Relaxed structures: amorphous SiO2/HfO2 with an oxide layer of 75% U and 25% Sr

Each slab has the added oxide between SiO2 below and HfO2 above. Learned potentials melted, quenched and relaxed it. DFT then relaxed only its middle, for up to 12 steps.

A slab (Hf24O116Si24Sr2U6), relaxed in r2SCAN:
172
Lattice="10.5 0 0 0 10.5 0 0 0 30" pbc="T T F"
O 1.498 8.148 5.024
O 9.318 9.075 5.126
O 4.139 8.991 5.154
O 3.448 6.298 5.444
O 6.758 9.815 5.393
Si 2.994 7.885 5.627
Si 0.307 8.926 5.815
O 0.81 10.486 5.918
Si 5.265 9.789 6.08
Si 8.231 9.89 6.052
O 5.073 0.924 6.254
O 8.931 0.849 6.444
O 4.364 3.748 6.484
O 0.397 2.699 6.696
Si 3.603 5.219 6.705
Si 0.012 1.104 6.807
Si 4.455 2.186 7.091
O 2.082 4.79 7.135
O 2.825 8.132 7.235
O 10.45 8.149 7.233
O 2.952 1.601 7.29
O 5.263 8.869 7.457
O 8.076 9.159 7.485
Si 1.056 3.74 7.805
O 4.382 6.175 7.812
O 8.307 6.559 7.904
Si 4.171 7.804 8.093
Si 9.045 8.014 8.063
O 0.596 0.721 8.305
O 5.297 2.321 8.49
Si 2.056 1.378 8.623
O 6.665 4.502 8.605
O 10.365 4.466 8.611
O 1.81 2.936 9.005
Si 7.55 5.763 9.107
Si 6.168 3.207 9.52
O 4.028 8.242 9.611
O 9.329 8.304 9.61
O 2.655 0.567 9.846
O 6.554 6.764 9.926
O 7.325 2.264 10.179
Si 10.172 4.835 10.173
O 8.634 5.335 10.238
O 0.646 6.002 10.745
O 8.7 0.098 10.839
O 5.285 3.726 10.769
O 2.967 4.819 10.949
Si 9.06 9.033 11.006
O 10.382 3.556 11.123
Si 3.876 8.418 11.205
Si 7.785 1.331 11.447
Si 2.773 0.707 11.465
Si 6.6 7.173 11.487
Si 2.024 5.982 11.599
O 2.626 7.482 11.581
O 3.389 2.179 11.742
Si 3.936 3.705 11.661
O 7.849 8.208 11.753
O 3.73 9.923 11.767
O 5.253 7.927 11.885
O 10.38 8.749 11.924
O 1.436 0.457 12.335
O 6.597 0.669 12.318
O 8.675 2.22 12.489
Si 9.812 3.363 12.632
O 6.908 6.011 12.568
O 4.156 4.237 13.179
O 9.299 4.796 13.198
O 1.903 5.61 13.175
O 0.53 2.882 13.59
U 0.232 9.778 13.682
O 8.766 9.904 13.656
U 8.393 6.53 13.971
Hf 6.758 10.125 14.018
Si 3.268 5.304 14.062
O 4.061 6.664 14.333
O 6.989 8.053 14.548
O 9.921 7.531 14.612
O 4.927 9.528 14.737
O 1.945 9.173 14.9
O 0.093 0.626 14.968
O 2.805 1.658 14.977
O 2.707 4.547 15.41
O 7.583 5.519 15.449
O 7.003 0.845 15.471
U 1.199 2.721 15.538
Hf 5.277 7.495 15.742
U 3.347 10.271 15.94
O 10.353 4.069 15.999
O 4.874 5.613 16.476
O 3.816 8.438 16.8
O 4.653 0.722 16.986
O 1.653 0.469 17.062
O 7.82 3.268 17.094
Hf 6.547 1.683 17.185
O 1.927 3.11 17.349
Hf 6.639 5.09 17.349
O 6.634 7.217 17.254
Sr 1.443 7.517 17.265
O 10.001 1.814 17.414
O 5.338 3.333 17.426
Hf 3.567 4.352 17.392
Si 0.289 0.51 17.943
Hf 9.626 3.806 17.921
O 10.158 9.507 18.111
O 0.025 5.71 18.363
O 2.96 5.958 18.416
O 7.044 0.554 18.758
O 8.099 4.863 18.92
O 2.121 9.173 19.011
O 5.762 5.501 19.275
O 3.545 3.77 19.464
Sr 6.821 7.842 19.515
O 0.441 0.814 19.562
O 3.579 0.983 19.819
O 10.439 3.625 19.826
Hf 0.235 9.166 20.101
O 9.331 7.619 20.24
Hf 3.707 5.913 20.278
O 1.292 7.336 20.329
O 4.386 7.768 20.323
U 10.484 5.846 20.429
Hf 3.405 9.525 20.426
O 5.813 2.494 20.53
Hf 6.966 4.269 20.564
Hf 7.074 0.843 20.713
O 8.298 2.523 20.778
Hf 10.258 1.961 21.01
U 3.69 2.54 21.001
O 8.97 10.451 21.178
O 1.925 5.09 21.265
O 5.427 10.217 21.256
O 1.797 2.399 21.375
O 5.076 4.736 21.418
O 8.692 5.087 21.381
O 1.702 9.89 21.41
O 0.035 1.083 22.956
O 3.52 1.075 22.951
O 7.04 1.077 22.956
O 0.037 6.332 22.951
O 3.536 6.328 22.954
O 7.018 6.331 22.956
O 3.529 3.799 23.137
O 7.025 3.805 23.143
O 0.035 9.055 23.143
O 3.533 9.051 23.145
O 0.03 3.809 23.154
O 7.037 9.055 23.153
Hf 1.783 4.922 23.434
Hf 5.275 4.925 23.439
Hf 8.777 4.92 23.436
Hf 1.784 10.173 23.436
Hf 5.283 10.166 23.435
Hf 8.787 10.174 23.442
Hf 0.031 2.336 24.54
Hf 3.527 2.335 24.532
Hf 7.028 2.338 24.534
Hf 0.035 7.588 24.534
Hf 3.532 7.585 24.538
Hf 7.031 7.584 24.54
O 1.779 1.044 24.912
O 5.278 1.044 24.898
O 8.785 1.046 24.913
O 1.784 6.295 24.906
O 5.277 6.293 24.916
O 8.78 6.295 24.902
O 1.784 3.487 24.963
O 5.275 3.485 24.963
O 8.773 3.486 24.962
O 1.782 8.737 24.964
O 5.282 8.735 24.965
O 8.787 8.735 24.965

A slab (Hf24O116Si24Sr2U6), relaxed in r2SCAN:
172
Lattice="10.5 0 0 0 10.5 0 0 0 30" pbc="T T F"
O 9.98 6.447 5.041
O 8.835 9.25 5.062
O 1.002 4.284 5.388
O 8.344 1.584 5.469
Si 9.176 7.733 5.68
O 4.013 0.08 5.843
O 3.7 4.014 5.805
O 8.813 4.104 5.783
O 5.351 8.254 5.836
O 2.123 1.965 5.908
Si 10.143 5.045 5.882
O 7.734 7.048 5.872
Si 8.335 0.041 5.991
O 6.27 3.27 6.053
Si 2.203 3.553 6.213
Si 7.845 2.907 6.304
O 1.362 9.98 6.267
O 6.756 10.362 6.33
O 5.545 5.747 6.423
Si 2.582 0.539 6.495
Si 5.262 9.753 6.459
Si 5.084 4.227 6.621
Si 6.294 7.138 6.553
O 10.095 8.07 6.976
O 9.394 0.018 7.246
Si 0.196 9.522 7.332
O 10.331 5.324 7.484
O 1.98 3.914 7.801
O 7.871 2.614 7.919
O 4.989 9.603 8.046
O 2.798 0.661 8.095
O 6.611 7.559 8.1
O 4.756 4.007 8.191
Si 0.583 4.335 8.531
O 10.26 2.956 8.704
O 0.914 9.46 8.781
Si 6.077 8.794 9.018
Si 8.71 3.134 9.201
O 8.393 4.696 9.443
O 7.503 9.511 9.431
Si 2.888 0.869 9.705
Si 5.105 4.312 9.738
O 0.796 5.156 9.909
O 6.129 5.507 9.919
O 2.416 2.385 10.087
O 4.426 0.7 10.262
O 8.471 7.149 10.289
O 5.761 2.982 10.426
O 5.447 8.288 10.446
Si 0.877 9.318 10.353
O 8.581 2.268 10.592
O 3.699 4.573 10.622
Si 7.646 5.715 10.596
Si 8.388 8.765 10.601
O 1.476 7.879 10.723
O 1.942 10.483 10.728
O 9.84 9.443 10.853
Si 5.171 1.715 11.302
Si 2.92 3.273 11.341
U 1.568 6 11.562
O 8.317 4.748 11.834
Si 6.154 8.018 11.921
O 6.764 6.5 12.033
O 7.499 8.966 11.954
O 6.379 1.233 12.209
O 3.954 2.374 12.202
O 1.773 3.925 12.25
U 8.032 2.639 12.574
O 0.033 6.5 12.805
O 2.657 6.749 12.85
O 5.15 8.348 13.114
O 9.02 1.363 13.69
O 6.944 3.615 13.722
U 8.365 5.877 13.903
O 0.411 9.137 14.025
O 9.482 4.295 14.114
O 7.691 7.528 14.283
Si 4.674 8.082 14.65
Sr 1.005 1.416 14.685
U 1.268 7.625 14.702
O 3.128 8.618 14.764
O 4.7 6.458 14.947
O 2.176 5.96 15.289
O 9.956 6.682 15.33
Sr 8.455 9.786 15.303
O 3.553 3.843 15.391
O 5.539 8.982 15.679
Si 3.704 5.415 15.756
O 7.932 5.231 15.985
Hf 10.063 4.807 16.284
O 2.697 0.955 16.444
O 0.645 3.12 16.359
O 0.043 10.475 16.371
O 5.791 3.222 16.764
Hf 3.882 2.575 16.927
O 1.355 7.962 16.881
O 4.08 5.522 17.314
O 0.906 5.524 17.528
Hf 1.533 10.108 17.538
O 5.025 0.947 17.619
Hf 7.133 4.261 17.639
O 7.404 10.275 17.564
U 5.316 9.604 17.832
O 9.179 4.006 17.891
O 5.641 7.786 18.222
Si 1.077 6.994 18.32
Hf 0.606 3.005 18.389
O 2.86 3.044 18.612
O 3.39 9.464 18.762
O 1.145 1.025 18.909
O 9.435 1.8 18.969
O 6.371 5.313 19.134
O 2.545 6.82 19.111
O 0.938 8.623 19.052
O 6.792 2.778 19.189
Hf 4.525 6.278 19.2
O 10.197 6.635 19.314
U 7.717 0.843 19.396
O 6.171 10.26 19.802
O 9.141 9.88 19.998
O 0.799 4.12 20.057
Hf 2.674 8.463 20.544
O 4.361 4.766 20.578
Hf 0.041 0.861 20.685
Hf 3.096 3.188 20.693
Hf 10.095 8.284 20.673
Hf 6.304 3.887 20.778
O 4.42 7.512 20.828
O 8.235 4.36 20.91
Hf 9.882 5.279 20.938
O 4.812 2.306 21.139
O 8.434 1.526 21.233
O 1.125 9.807 21.182
O 1.524 2.019 21.298
O 8.683 7.02 21.283
O 1.246 7.138 21.312
O 3.078 3.325 22.86
O 6.583 3.329 22.862
O 10.08 3.326 22.856
O 3.094 8.579 22.867
O 6.589 8.58 22.872
O 10.085 8.575 22.869
O 3.085 0.802 23.057
O 6.585 0.806 23.063
O 10.085 0.801 23.051
O 3.085 6.055 23.055
O 6.584 6.056 23.062
O 10.085 6.054 23.055
Hf 1.334 1.92 23.341
Hf 4.834 1.921 23.348
Hf 8.336 1.921 23.345
Hf 1.335 7.171 23.349
Hf 4.836 7.172 23.354
Hf 8.336 7.174 23.355
Hf 3.081 4.585 24.441
Hf 6.583 4.586 24.446
Hf 10.082 4.584 24.439
Hf 3.086 9.837 24.449
Hf 10.087 9.839 24.447
Hf 6.586 9.838 24.453
O 1.331 3.295 24.81
O 4.832 3.295 24.815
O 8.334 3.297 24.813
O 1.338 8.546 24.818
O 4.837 8.548 24.823
O 8.337 8.547 24.826
O 1.333 0.488 24.872
O 4.833 0.488 24.877
O 8.34 0.489 24.874
O 1.333 5.735 24.87
O 4.83 5.734 24.877
O 8.335 5.736 24.875

A slab (Hf24O116Si24Sr2U6), relaxed in r2SCAN:
172
Lattice="10.5 0 0 0 10.5 0 0 0 30" pbc="T T F"
O 6.786 10.088 5.138
O 9.535 0.22 5.343
O 4.285 0.281 5.331
O 1.712 0.873 5.266
O 4.627 8.132 5.397
O 4.343 5.45 5.645
O 7.779 2.079 5.697
O 3.583 2.873 5.69
O 2.183 6.984 5.713
Si 5.308 9.598 5.748
Si 8.001 0.454 5.876
Si 3.167 1.306 5.899
O 9.868 6.897 6.022
Si 0.483 0.132 6.078
Si 3.774 6.914 6.109
O 8.024 4.979 6.289
O 0.832 9.074 6.351
Si 4.42 4.039 6.473
Si 0.841 7.464 6.5
Si 7.532 3.424 6.621
O 5.934 3.531 6.679
Si 8.569 6.41 6.912
O 7.524 7.674 7.153
O 5.565 9.463 7.346
O 7.997 10.326 7.405
O 0.487 0.898 7.525
O 3.092 1.121 7.504
O 3.866 6.94 7.753
Si 7.041 9.083 7.907
O 8.294 2.97 7.972
O 3.903 4.361 7.987
O 1.005 6.893 8.024
O 9.058 6.115 8.422
Si 1.804 0.98 8.469
Si 3.947 5.738 8.86
Si 10.347 6.698 9.193
O 5.514 5.913 9.385
O 2.194 10.181 9.409
Si 7.867 2.753 9.522
O 7.089 9.091 9.509
O 1.549 2.18 9.571
O 7.551 1.218 9.823
O 10.02 8.133 9.832
O 6.489 3.529 9.951
O 2.993 5.747 10.13
O 9.053 3.369 10.416
O 10.457 5.622 10.41
Si 6.256 5.043 10.526
Si 7.432 10.294 10.56
O 7.725 5.542 11.027
Si 2.416 9.94 11.024
Si 9.22 4.821 11.136
Si 1.87 2.314 11.163
O 8.872 10.027 11.231
Si 9.965 8.81 11.319
O 3.011 3.455 11.418
Si 3.441 5.033 11.527
O 3.776 9.154 11.491
O 0.992 9.347 11.52
O 2.672 0.963 11.622
O 6.149 10.421 11.566
O 5.079 4.919 11.673
O 0.652 2.536 12.173
Si 5.149 9.372 12.437
O 9.407 7.827 12.458
O 2.617 5.831 12.646
O 9.655 4.565 12.657
Sr 4.887 2.09 12.786
O 6.012 8.056 12.771
Si 0.032 3.424 13.421
O 4.794 10.287 13.721
O 7.704 5.864 13.901
O 1.859 9.465 13.862
U 7.845 7.614 14.009
O 3.911 4.245 14.087
Si 2.549 5.122 14.133
O 1.262 4.146 14.202
O 9.684 2.575 14.476
O 6.552 3.107 14.495
O 7.879 9.384 14.491
O 4.241 1.943 15.209
O 2.479 6.231 15.287
O 9.912 7.869 15.316
U 1.645 8.58 15.379
O 3.827 8.477 15.585
U 5.273 3.729 15.713
O 5.509 6.05 15.746
Hf 4.313 0.048 15.78
O 10.483 10.209 16.155
U 8.916 2.697 16.544
O 2.469 0.056 16.556
O 9.621 4.362 16.656
O 7.665 7.889 16.743
U 9.036 9.18 16.729
O 8.159 0.908 16.767
O 3.897 4.419 16.923
U 4.193 6.758 16.988
O 5.653 0.399 17.114
O 6.855 3.725 17.122
O 1.631 7.873 17.082
O 0.154 2.086 17.544
O 5.063 8.255 17.887
Sr 1.367 4.285 18.112
Hf 1.458 0.663 18.321
O 5.468 5.89 18.636
O 10.465 9.278 18.566
Hf 6.751 0.811 18.709
O 2.917 6.375 18.693
O 7.96 9.478 18.724
O 2.613 2.184 18.818
O 8.186 2.538 18.837
O 0.162 6.284 18.775
O 7.885 6.01 19.086
O 2.546 9.547 19.076
Hf 6.694 7.72 19.217
O 5.558 2.341 19.251
Hf 6.741 4.204 19.253
Hf 1.35 7.804 19.274
O 5.699 10.058 19.799
O 0.127 0.826 20.088
O 10.456 4.115 20.185
Hf 9.474 5.935 20.346
Hf 3.866 2.614 20.376
Hf 4.078 5.946 20.413
Hf 9.333 9.559 20.38
Hf 9.443 2.45 20.457
Hf 3.991 9.425 20.471
O 5.275 4.332 20.627
O 5.253 7.624 20.587
O 8.079 0.737 20.831
O 2.768 4.301 20.803
O 0.003 7.853 20.768
O 7.971 7.92 20.825
O 8.008 4.177 20.885
O 2.728 7.676 20.891
O 3.207 0.77 20.971
O 3.965 2.512 22.533
O 9.216 2.508 22.529
O 3.965 6.01 22.532
O 9.214 6.006 22.53
O 3.965 9.509 22.532
O 9.214 9.506 22.53
O 1.436 2.508 22.729
O 6.687 2.507 22.727
O 1.437 6.009 22.727
O 6.686 6.007 22.725
O 1.437 9.509 22.728
O 6.686 9.508 22.726
Hf 2.549 0.759 23.016
Hf 7.799 0.757 23.012
Hf 2.55 4.261 23.016
Hf 7.8 4.257 23.012
Hf 2.551 7.76 23.015
Hf 7.799 7.758 23.013
Hf 5.214 2.507 24.117
Hf 10.462 2.507 24.116
Hf 5.213 6.007 24.116
Hf 10.462 6.007 24.116
Hf 5.213 9.507 24.117
Hf 10.463 9.506 24.117
O 1.107 0.757 24.54
O 3.916 0.761 24.49
O 6.358 0.757 24.539
O 9.165 0.76 24.488
O 1.106 4.258 24.538
O 3.916 4.264 24.492
O 6.358 4.256 24.538
O 9.165 4.259 24.489
O 1.107 7.758 24.54
O 3.916 7.76 24.491
O 6.359 7.757 24.536
O 9.165 7.758 24.488

A slab (Hf24O116Si24Sr2U6), relaxed in r2SCAN:
172
Lattice="10.5 0 0 0 10.5 0 0 0 30" pbc="T T F"
O 10.209 9.089 5.283
O 5.078 9.391 5.348
O 7.659 10.104 5.273
O 9.969 1.146 5.37
O 5.818 1.536 5.388
O 4.571 6.675 5.464
O 2.568 8.235 5.483
O 1.618 2.688 5.633
Si 6.171 0 5.849
O 4.926 4.071 5.835
Si 9.177 10.267 5.803
O 2.42 5.132 5.875
Si 4.148 8.184 5.937
O 7.561 3.459 6.022
Si 1.2 8.951 5.997
O 1.77 10.483 6.009
Si 0.911 1.338 6.139
Si 6.017 2.934 6.227
Si 4.015 5.354 6.252
Si 1.333 4.062 6.468
O 10.188 4.301 6.475
Si 8.727 3.839 7.112
O 0.701 8.116 7.301
O 9.097 10.41 7.443
O 6.209 0.022 7.479
O 4.386 8.223 7.56
O 0.667 1.459 7.739
O 5.759 2.565 7.798
O 4.184 5.686 7.861
O 1.819 3.884 7.989
O 8.077 5.046 7.973
O 8.884 2.545 8.085
Si 9.695 1.157 8.329
Si 5.887 1.155 8.589
Si 4.749 7.035 8.62
O 6.361 6.863 8.83
Si 0.97 7.788 8.836
O 1.622 6.314 8.917
Si 1.584 4.756 9.347
Si 7.286 5.576 9.293
O 2.086 8.892 9.282
O 4.496 0.879 9.385
O 7.022 1.232 9.733
O 9.793 0.616 9.838
O 10.263 7.898 9.873
O 6.193 4.583 9.992
O 4.106 7.439 10.065
O 0.213 4.574 10.209
O 2.821 4.347 10.286
O 8.412 5.744 10.46
Si 2.978 8.498 10.572
Si 4.134 0.771 10.962
Si 6.957 1.42 11.35
Si 9.699 5.222 11.34
O 3.513 9.831 11.273
Si 9.728 0.372 11.437
O 3.091 1.921 11.424
Si 0.245 7.971 11.444
Si 3.152 3.537 11.625
Si 6.145 4.277 11.594
O 1.887 7.866 11.621
O 5.503 0.885 11.843
O 7.091 2.962 11.794
O 10.158 9.38 11.938
O 8.172 0.549 11.95
O 0.106 1.49 12.148
O 4.658 3.858 12.063
O 10.235 6.595 12.087
O 6.535 5.552 12.48
O 9.524 4.236 12.591
O 5.251 8.265 12.696
O 2.111 4.001 12.773
Hf 10.032 2.542 13.717
U 6.433 7.317 13.673
O 8.251 7.2 13.879
Si 2.045 4.48 14.345
O 4.393 6.59 14.513
O 1.484 9.089 14.459
O 8.266 2.609 14.558
O 1.657 6.056 14.601
O 0.029 0.923 14.9
O 0.705 3.72 14.887
O 3.435 4.02 15.004
U 2.798 7.879 14.993
O 4.056 9.493 15.21
Sr 9.516 5.669 15.258
Sr 3.889 1.639 15.428
O 6.643 5.626 15.357
O 6.202 0.653 15.861
O 6.579 8.29 15.897
O 9.532 8.772 15.912
O 5.674 3.281 16.242
Hf 7.471 2.203 16.253
U 5.053 5.209 16.313
U 0.172 10.076 16.422
O 1.678 8.157 16.827
O 4.074 7.362 16.859
U 5.502 9.46 16.904
O 8.411 4.071 16.98
O 1.618 0.691 17.11
O 8.742 0.88 17.063
O 3.587 4.845 17.432
O 4.215 0.282 17.524
O 6.327 5.428 18.518
Hf 2.804 7.643 18.518
O 6.873 9.874 18.643
O 6.954 2.416 18.731
O 9.89 9.684 18.741
O 4.143 2.606 18.822
O 1.555 5.898 18.794
O 9.448 2.521 18.924
Hf 2.861 0.975 18.98
O 1.675 2.671 19.006
U 8.185 4.276 18.962
O 9.225 6.031 19.017
O 4.655 8.628 18.963
Hf 8.439 0.68 19.089
O 2.17 9.474 19.166
Hf 2.989 4.299 19.355
O 3.805 6.314 19.765
O 4.431 0.62 20.349
Hf 5.535 2.392 20.306
Hf 0.3 5.905 20.34
Hf 5.779 9.532 20.34
Hf 5.613 5.916 20.395
Hf 0.541 9.656 20.375
Hf 0.26 2.52 20.456
O 9.691 0.746 20.721
O 4.471 4.133 20.734
O 9.605 4.232 20.682
O 1.705 0.839 20.826
O 6.968 0.755 20.838
O 6.956 4.235 20.804
O 1.112 7.728 20.815
O 1.614 4.322 20.919
O 6.591 7.693 20.876
O 0.424 2.49 22.531
O 5.674 2.492 22.535
O 0.429 5.993 22.534
O 5.677 5.991 22.534
O 0.427 9.495 22.534
O 5.677 9.494 22.536
O 2.952 2.492 22.733
O 8.203 2.491 22.731
O 2.956 5.99 22.732
O 8.205 5.991 22.729
O 2.955 9.492 22.732
O 8.204 9.492 22.738
Hf 1.841 0.741 23.017
Hf 7.092 0.741 23.02
Hf 1.842 4.242 23.018
Hf 7.091 4.241 23.018
Hf 1.844 7.741 23.018
Hf 7.093 7.741 23.02
Hf 4.427 2.491 24.122
Hf 9.678 2.49 24.119
Hf 4.429 5.99 24.121
Hf 9.678 5.99 24.119
Hf 4.429 9.492 24.121
Hf 9.681 9.49 24.122
O 0.477 0.742 24.491
O 3.284 0.742 24.544
O 5.725 0.743 24.493
O 8.535 0.743 24.546
O 0.474 4.241 24.489
O 3.283 4.242 24.547
O 5.724 4.24 24.491
O 8.533 4.241 24.542
O 0.476 7.743 24.49
O 3.285 7.742 24.543
O 5.726 7.74 24.492
O 8.535 7.739 24.546

A slab (Hf24O116Si24Sr2U6), relaxed in r2SCAN:
172
Lattice="10.5 0 0 0 10.5 0 0 0 31" pbc="T T F"
O 7.376 3.233 5.379
O 6.539 0.26 5.787
Si 7.037 1.801 6.164
O 9.09 5.178 6.279
O 6.461 5.6 6.333
Si 7.638 4.477 6.42
O 8.537 1.467 6.692
O 10.352 9.984 6.748
O 4.227 7.091 6.793
O 5.668 2.308 6.904
O 6.605 8.215 6.851
O 0.634 2.072 6.972
O 10.481 7.232 7.007
Si 6.073 9.755 7.003
O 4.453 9.65 7.14
Si 5.798 6.813 7.162
Si 9.944 0.983 7.278
O 2.06 8.692 7.274
O 3.15 3.108 7.369
O 0.946 4.693 7.38
Si 10.15 5.696 7.404
Si 0.469 8.68 7.524
Si 3.575 8.362 7.61
Si 1.544 3.213 7.71
O 7.687 3.846 7.918
Si 4.573 2.698 8.03
O 6.627 10.364 8.419
O 5.784 6.479 8.769
O 9.738 0.863 8.879
O 5.279 3.87 8.944
O 9.519 5.755 8.897
O 4.537 1.378 8.985
O 0.088 8.867 9.106
O 3.736 7.984 9.199
O 1.504 2.949 9.297
Si 6.876 3.673 9.302
Si 5.978 0.838 9.551
O 6.958 2.131 9.829
Si 0.056 10.331 9.823
O 1.573 0.406 10.044
Si 4.72 6.908 9.986
O 7.364 4.854 10.274
Si 8.82 5.59 10.331
Si 1.774 1.944 10.522
O 3.741 5.836 10.761
O 5.811 10.441 10.87
O 8.846 7.056 11.02
O 5.617 7.448 11.231
O 9.809 10.332 11.234
O 3.154 2.216 11.339
O 9.578 4.525 11.25
O 0.544 2.314 11.513
O 1.57 4.713 11.768
Si 0.265 3.832 12.025
Si 2.96 5.453 12.156
Si 5.526 10.423 12.46
Si 8.869 7.375 12.621
O 3.929 0.109 12.779
Si 5.988 7.464 12.825
Si 10.08 9.969 12.772
O 2.412 6.845 12.879
O 3.769 4.303 13.018
O 0.97 9.127 12.954
O 6.062 1.315 13.122
O 7.461 6.798 13.126
O 8.874 8.937 13.09
O 10.255 6.755 13.205
O 6.056 9.071 13.16
U 3.832 2.141 13.302
Si 1.131 7.59 13.54
O 10.328 3.525 13.56
O 10.011 0.753 13.793
O 5.087 6.626 13.845
O 1.875 1.782 14.021
Si 0.325 2.138 14.24
O 4.345 1.776 15.072
O 1.149 7.84 15.158
O 7.016 4.265 15.267
O 2.222 5.429 15.258
Sr 6.744 1.411 15.529
U 5.865 5.673 15.727
O 0.113 2.276 15.828
O 4.454 4.107 15.998
O 7.244 7.194 16.044
O 8.912 9.801 16.348
Sr 0.952 10.25 16.341
O 4.419 6.927 16.522
U 2.044 6.524 16.674
O 6.054 9.734 16.949
O 2.733 8.825 17.121
O 0.186 4.936 17.259
U 7.835 8.706 17.453
O 5.764 2.038 17.806
Hf 4.522 8.598 17.805
U 0.343 3.067 17.866
U 4.296 3.383 17.87
O 5.829 4.925 17.933
O 2.434 2.036 17.961
O 2.829 4.801 17.953
O 10.06 1.299 18.071
O 9.294 7.455 18.092
O 1.503 6.985 18.465
O 6.53 7.769 18.64
O 9.316 3.695 19.026
O 4.16 7.169 19.239
O 7.858 0.127 19.333
Hf 9.824 5.932 19.35
O 4.358 9.96 19.468
O 0.94 10.069 19.702
Hf 6.036 0.821 19.849
O 4.281 2.064 19.822
O 1.012 4.722 19.802
O 0.826 2.093 19.989
O 4.302 4.727 19.979
O 7.907 5.561 19.979
Hf 5.939 6.131 19.951
Hf 2.523 0.994 20.077
Hf 2.604 6.043 20.068
Hf 9.65 0.76 20.163
O 0.01 7.213 20.66
O 6.455 2.503 20.892
Hf 7.991 3.88 21.307
O 5.797 7.482 21.316
O 2.667 7.653 21.312
Hf 0.904 8.808 21.33
Hf 4.412 8.838 21.349
O 9.343 2.334 21.396
Hf 4.494 3.392 21.441
Hf 0.815 3.53 21.442
O 2.64 2.395 21.595
O 5.785 10.405 21.626
O 9.822 10.104 21.749
O 2.644 10.214 21.716
O 6.108 4.845 21.76
O 2.572 4.93 21.818
O 9.72 4.87 21.782
O 7.879 3.786 23.447
O 0.877 9.032 23.45
O 4.385 9.033 23.448
O 0.882 3.78 23.453
O 4.376 3.781 23.452
O 7.875 9.034 23.45
O 0.878 1.057 23.65
O 4.382 1.057 23.643
O 7.88 1.062 23.634
O 0.882 6.306 23.645
O 4.379 6.308 23.641
O 7.879 6.309 23.643
Hf 2.63 5.192 23.937
Hf 6.128 5.193 23.933
Hf 9.629 5.195 23.933
Hf 2.629 10.444 23.933
Hf 6.131 10.441 23.932
Hf 9.627 10.444 23.934
Hf 0.879 2.53 25.037
Hf 4.381 2.526 25.035
Hf 7.879 2.528 25.029
Hf 0.879 7.778 25.033
Hf 4.381 7.778 25.033
Hf 7.878 7.778 25.034
O 2.629 3.82 25.411
O 6.128 3.819 25.403
O 9.627 3.821 25.404
O 2.629 9.071 25.402
O 6.128 9.07 25.408
O 9.624 9.071 25.405
O 2.631 1.379 25.46
O 6.134 1.377 25.457
O 9.624 1.38 25.46
O 2.631 6.63 25.461
O 6.128 6.628 25.46
O 9.629 6.63 25.459
